Relaxed point defects in BiTe2Cu (P3m1)

Each is one defect in a periodic cell, named by the atoms that it adds and removes. Nearby atoms may have rearranged, and its site needn't be the most stable one. Unless it was free, the lattice is the bulk crystal's, which may come from another functional.

One Te vacancy (Bi18Cu18Te35), relaxed in r2SCAN+rVV10:
71
Lattice="-13.0867 0 0 6.5434 -11.3335 0 -19.6301 11.3335 14.1285" pbc="T T T"
Bi -2.25 -11.245 0.106
Bi 2.234 -11.245 0.106
Bi -8.216 -7.669 0.113
Bi -4.888 -7.67 0.115
Bi -0.009 -7.613 0.128
Bi -10.834 -3.953 0.061
Bi -2.27 -3.954 0.062
Bi -6.552 -3.622 0.076
Te -2.348 -8.74 1.75
Te 2.329 -8.739 1.749
Te -8.641 -5.101 1.753
Te -4.465 -5.101 1.753
Te -0.009 -5.064 1.784
Te -10.927 -1.313 1.751
Te -2.178 -1.312 1.751
Te -6.552 -1.161 1.788
Cu -8.754 -4.977 4.335
Cu -4.36 -4.977 4.336
Cu -15.266 -1.226 4.337
Cu -10.935 -1.226 4.337
Cu -17.484 2.563 4.308
Cu -8.716 2.563 4.31
Cu -13.1 -5.009 4.369
Cu -6.557 -1.213 4.369
Cu -13.1 2.566 4.898
Te -10.912 -6.259 5.022
Te -2.2 -6.259 5.022
Te -6.556 -6.227 4.984
Te -13.1 -2.494 5.031
Te -8.743 -2.468 5.01
Te -4.37 -2.468 5.011
Te -15.296 1.291 4.975
Te -10.904 1.291 4.974
Te -6.556 1.307 5.029
Bi -15.285 -3.713 7.117
Bi -10.918 -3.713 7.117
Bi -6.558 -3.723 7.119
Bi -17.473 0.054 7.131
Bi -13.102 0.056 7.101
Bi -8.73 0.054 7.13
Bi -19.645 3.834 7.124
Bi -15.292 3.827 7.106
Bi -10.912 3.826 7.105
Te -19.644 -1.213 8.849
Te -15.285 -1.207 8.844
Te -10.916 -1.207 8.844
Te -21.818 2.575 8.844
Te -17.47 2.575 8.845
Te -13.101 2.56 8.819
Te -24.011 6.336 8.834
Te -15.277 6.336 8.835
Te -19.644 6.37 8.828
Cu -19.64 -1.267 11.444
Cu -15.229 -1.221 11.448
Cu -10.963 -1.222 11.448
Cu -21.809 2.496 11.429
Cu -17.47 2.495 11.43
Cu -13.096 2.577 11.404
Cu -19.64 6.131 11.377
Cu -23.928 6.358 11.415
Cu -15.35 6.356 11.416
Te -26.183 5.111 12.035
Te -24.007 1.304 12.075
Te -19.64 1.257 12.108
Te -15.273 1.304 12.075
Te -21.816 5.019 12.117
Te -17.465 5.019 12.117
Te -19.64 8.767 12.101
Te -28.388 8.853 12.095
Te -23.979 8.853 12.095
Bi -19.638 11.06 14.08
